Relaxed structures from a DFT study of B on Si's site next to S on O's site in SiO2 (P3221)

They can include metastable forms, forms that only their symmetry keeps from distorting, and reference structures, such as a clean host or a free molecule. Many lattices were held, and may come from another functional. Learned potentials proposed many of the starting structures, and made any amorphous part.

A supercell with the defect (1 B, 47 O, 1 S and 23 Si atoms, net moment 1 μB), relaxed in r2SCAN:
72
Lattice="0 -8.5203 -5.416 0 8.5203 -5.416 9.8384 0 -5.416" pbc="T T T"
O 7.682 0.948 -13.782
O 8.633 3.064 -13.255
O 6.216 -1.156 -13.246
Si 9.594 4.214 -12.681
Si 9.713 -4.282 -12.611
Si 7.08 0.046 -12.599
O 8.761 -3.14 -11.991
O 8.679 5.341 -11.971
O 6.118 0.992 -11.717
O 8.219 -0.596 -11.639
O 3.202 -0.583 -11.477
O 5.738 3.594 -11.506
Si 8.678 -1.955 -10.891
Si 3.762 -1.954 -10.829
Si 8.678 6.474 -10.822
Si 6.223 2.265 -10.732
O 2.902 2.55 -10.229
O 7.722 2.508 -10.189
O 5.192 -1.674 -10.144
O 7.615 -5.814 -9.963
O 2.778 -2.527 -9.686
O 7.655 -2.386 -9.715
O 7.67 6.06 -9.631
S 0.376 1.181 -9.549
O 5.306 1.91 -9.453
Si 1.327 -2.317 -9.023
Si 6.218 -2.195 -9.01
Si 8.721 1.989 -9.025
Si 3.788 2.051 -8.955
Si 6.196 6.257 -9.008
B 8.071 -6.308 -8.758
O 0.812 -3.699 -8.376
O 5.718 -3.598 -8.377
O 3.277 0.638 -8.366
O 8.217 0.583 -8.418
O 5.689 4.85 -8.402
O 3.876 -5.438 -7.903
O 1.424 -1.211 -7.851
O 6.307 -1.098 -7.82
O 8.793 3.07 -7.82
O 3.743 3.166 -7.785
Si 4.793 -4.286 -7.238
Si 2.336 -0.035 -7.229
Si 7.306 0.016 -7.208
Si 4.761 4.283 -7.205
O 1.513 -7.242 -6.804
O 3.828 -3.18 -6.569
O 1.384 1.095 -6.586
O 3.87 5.474 -6.593
O 6.491 1.228 -6.538
O 0.758 3.6 -6.151
O 3.269 -0.655 -6.069
O 8.248 -0.642 -6.071
O 5.717 3.679 -6.057
O 0.836 -4.854 -6.019
Si 1.478 -6.247 -5.529
Si 1.303 2.251 -5.46
Si 3.748 -2.048 -5.416
Si 6.279 2.328 -5.377
O 5.201 -1.796 -4.771
O 0.291 -1.713 -4.812
O 2.751 2.517 -4.802
O 0.309 6.664 -4.773
O 2.718 -2.545 -4.27
O 5.205 1.738 -4.335
O 0.328 1.763 -4.272
Si 3.771 1.979 -3.669
Si 1.255 -2.27 -3.64
O 3.314 0.545 -3.072
O 0.656 -3.635 -3.018
O 1.374 -1.15 -2.473
Si 2.356 -0.008 -1.897

A supercell with the defect (1 B, 47 O, 1 S and 23 Si atoms, net moment 1 μB), relaxed in HSE06:
72
Lattice="0 -8.5203 -5.416 0 8.5203 -5.416 9.8384 0 -5.416" pbc="T T T"
O 7.698 0.958 -13.768
O 6.23 -1.146 -13.261
O 8.655 3.072 -13.274
Si 9.607 4.213 -12.683
Si 9.713 -4.281 -12.61
Si 7.09 0.047 -12.6
O 8.765 -3.147 -11.982
O 8.693 5.329 -11.964
O 6.129 0.982 -11.713
O 8.221 -0.607 -11.646
O 3.206 -0.597 -11.486
O 5.741 3.579 -11.517
Si 8.67 -1.96 -10.89
Si 3.756 -1.962 -10.827
Si 8.674 6.466 -10.825
Si 6.219 2.256 -10.735
O 7.709 2.505 -10.18
O 2.884 2.556 -10.216
O 5.171 -1.675 -10.125
O 7.606 -5.819 -9.955
O 2.757 -2.529 -9.698
O 7.636 -2.386 -9.728
S 0.359 1.184 -9.552
O 7.653 6.055 -9.65
O 5.29 1.908 -9.468
Si 1.319 -2.311 -9.022
Si 6.212 -2.19 -9.007
Si 8.717 1.995 -9.025
Si 3.781 2.059 -8.957
Si 6.192 6.262 -9.011
B 8.082 -6.306 -8.76
O 0.811 -3.686 -8.363
O 5.722 -3.586 -8.364
O 8.223 0.594 -8.409
O 3.271 0.653 -8.363
O 5.693 4.862 -8.392
O 3.886 -5.429 -7.915
O 1.428 -1.199 -7.862
O 6.316 -1.089 -7.828
O 8.796 3.08 -7.831
O 3.753 3.174 -7.792
Si 4.8 -4.287 -7.237
Si 2.339 -0.032 -7.231
Si 7.315 0.015 -7.208
Si 4.77 4.281 -7.203
O 1.523 -7.251 -6.79
O 3.835 -3.192 -6.558
O 1.392 1.086 -6.573
O 3.883 5.462 -6.578
O 6.503 1.217 -6.526
O 0.767 3.588 -6.16
O 3.277 -0.666 -6.088
O 8.253 -0.656 -6.082
O 5.726 3.664 -6.067
O 0.829 -4.865 -6.025
Si 1.473 -6.249 -5.527
Si 1.302 2.246 -5.458
Si 3.743 -2.052 -5.42
Si 6.28 2.319 -5.376
O 5.185 -1.795 -4.76
O 0.272 -1.713 -4.797
O 2.742 2.515 -4.791
O 0.291 6.668 -4.758
O 2.702 -2.539 -4.286
O 5.195 1.736 -4.347
O 0.316 1.769 -4.28
Si 3.771 1.984 -3.67
Si 1.252 -2.263 -3.641
O 3.321 0.557 -3.062
O 0.668 -3.624 -3.007
O 1.385 -1.14 -2.483
Si 2.364 -0.007 -1.896

A supercell with the defect (1 B, 47 O, 1 S and 23 Si atoms, net moment 1 μB), relaxed in PBEsol:
72
Lattice="0 -8.5203 -5.416 0 8.5203 -5.416 9.8384 0 -5.416" pbc="T T T"
O 7.742 0.875 -13.848
O 8.647 3.027 -13.264
O 6.223 -1.181 -13.227
Si 9.592 4.201 -12.694
Si 9.682 -4.269 -12.622
Si 7.099 0.05 -12.626
O 8.733 -3.108 -12.017
O 8.672 5.35 -12.003
O 6.115 1.036 -11.798
O 8.215 -0.557 -11.602
O 3.195 -0.576 -11.456
O 5.719 3.637 -11.482
Si 8.679 -1.938 -10.887
Si 3.769 -1.959 -10.829
Si 6.22 2.275 -10.761
Si 8.685 6.479 -10.838
O 5.213 -1.664 -10.163
O 7.727 2.519 -10.214
O 2.874 2.561 -10.215
O 7.703 -5.864 -10.03
O 2.795 -2.543 -9.668
O 7.678 -2.399 -9.692
O 7.695 6.038 -9.63
S 0.327 1.252 -9.45
O 5.302 1.873 -9.484
Si 1.326 -2.319 -9.03
Si 6.221 -2.207 -9.012
Si 3.787 2.037 -8.959
Si 8.707 1.99 -9.029
Si 6.212 6.245 -9.009
B 8.252 -6.4 -8.849
O 0.792 -3.713 -8.403
O 5.708 -3.623 -8.404
O 3.259 0.612 -8.392
O 8.19 0.575 -8.431
O 5.7 4.823 -8.417
O 3.829 -5.428 -7.872
O 1.399 -1.217 -7.839
O 6.283 -1.12 -7.801
O 3.757 3.136 -7.765
O 8.752 3.071 -7.813
Si 4.775 -4.27 -7.238
Si 2.319 -0.031 -7.226
Si 7.279 0.015 -7.206
Si 4.777 4.27 -7.197
O 1.45 -7.266 -6.751
O 3.809 -3.14 -6.592
O 1.357 1.113 -6.599
O 3.865 5.469 -6.605
O 6.427 1.216 -6.546
O 8.243 -0.62 -6.062
O 0.759 3.627 -6.129
O 0.806 -4.828 -6.012
O 3.259 -0.618 -6.043
O 5.739 3.693 -6.029
Si 1.435 -6.225 -5.504
Si 1.304 2.264 -5.451
Si 3.755 -2.026 -5.411
Si 6.304 2.322 -5.36
O 5.224 -1.779 -4.78
O 0.312 -1.706 -4.828
O 2.774 2.522 -4.818
O 0.33 6.695 -4.799
O 5.239 1.757 -4.274
O 2.742 -2.544 -4.248
O 0.339 1.764 -4.246
Si 3.773 1.989 -3.653
Si 1.261 -2.276 -3.639
O 3.285 0.555 -3.057
O 0.669 -3.662 -3.04
O 1.349 -1.162 -2.452
Si 2.329 -0.009 -1.875

A supercell with the defect (1 B, 47 O, 1 S and 23 Si atoms, net moment 1 μB), relaxed in RPBE:
72
Lattice="0 -8.5203 -5.416 0 8.5203 -5.416 9.8384 0 -5.416" pbc="T T T"
O 7.743 0.86 -13.867
O 6.217 -1.19 -13.215
O 8.618 3.027 -13.244
Si 9.581 4.203 -12.692
Si 9.675 -4.269 -12.623
Si 7.098 0.051 -12.628
O 8.719 -3.101 -12.028
O 8.657 5.369 -12.019
O 6.105 1.05 -11.813
O 8.224 -0.538 -11.592
O 5.722 3.658 -11.467
O 3.19 -0.559 -11.441
Si 8.686 -1.932 -10.886
Si 3.77 -1.955 -10.831
Si 6.225 2.282 -10.761
Si 8.69 6.487 -10.835
O 5.228 -1.661 -10.181
O 7.741 2.526 -10.22
O 2.893 2.563 -10.228
O 7.708 -5.85 -10.039
O 2.812 -2.555 -9.656
O 7.695 -2.402 -9.679
O 7.718 6.026 -9.612
S 0.339 1.258 -9.462
O 5.318 1.861 -9.474
Si 1.332 -2.328 -9.031
Si 6.224 -2.211 -9.013
Si 3.794 2.026 -8.96
Si 8.71 1.981 -9.025
Si 6.221 6.238 -9.007
B 8.237 -6.395 -8.846
O 0.788 -3.731 -8.418
O 5.708 -3.638 -8.416
O 3.268 0.592 -8.399
O 8.19 0.557 -8.437
O 5.699 4.809 -8.426
O 3.82 -5.439 -7.857
O 1.392 -1.231 -7.825
O 6.264 -1.126 -7.792
O 3.743 3.127 -7.759
O 8.739 3.06 -7.797
Si 4.772 -4.269 -7.237
Si 2.319 -0.035 -7.222
Si 7.267 0.016 -7.203
Si 4.764 4.273 -7.199
O 1.437 -7.255 -6.77
O 3.797 -3.131 -6.601
O 1.35 1.119 -6.609
O 6.407 1.23 -6.563
O 3.84 5.479 -6.623
O 0.751 3.642 -6.115
O 0.813 -4.808 -6.005
O 3.263 -0.602 -6.025
O 8.232 -0.6 -6.04
O 5.728 3.715 -6.015
Si 1.444 -6.215 -5.513
Si 3.764 -2.021 -5.406
Si 1.304 2.269 -5.449
Si 6.299 2.331 -5.364
O 5.247 -1.773 -4.793
O 0.332 -1.703 -4.839
O 2.781 2.535 -4.822
O 0.35 6.697 -4.815
O 5.245 1.747 -4.269
O 2.762 -2.552 -4.23
O 0.35 1.75 -4.236
Si 3.773 1.983 -3.651
Si 1.267 -2.286 -3.637
O 0.67 -3.684 -3.052
O 3.285 0.536 -3.067
O 1.334 -1.173 -2.437
Si 2.321 -0.01 -1.875
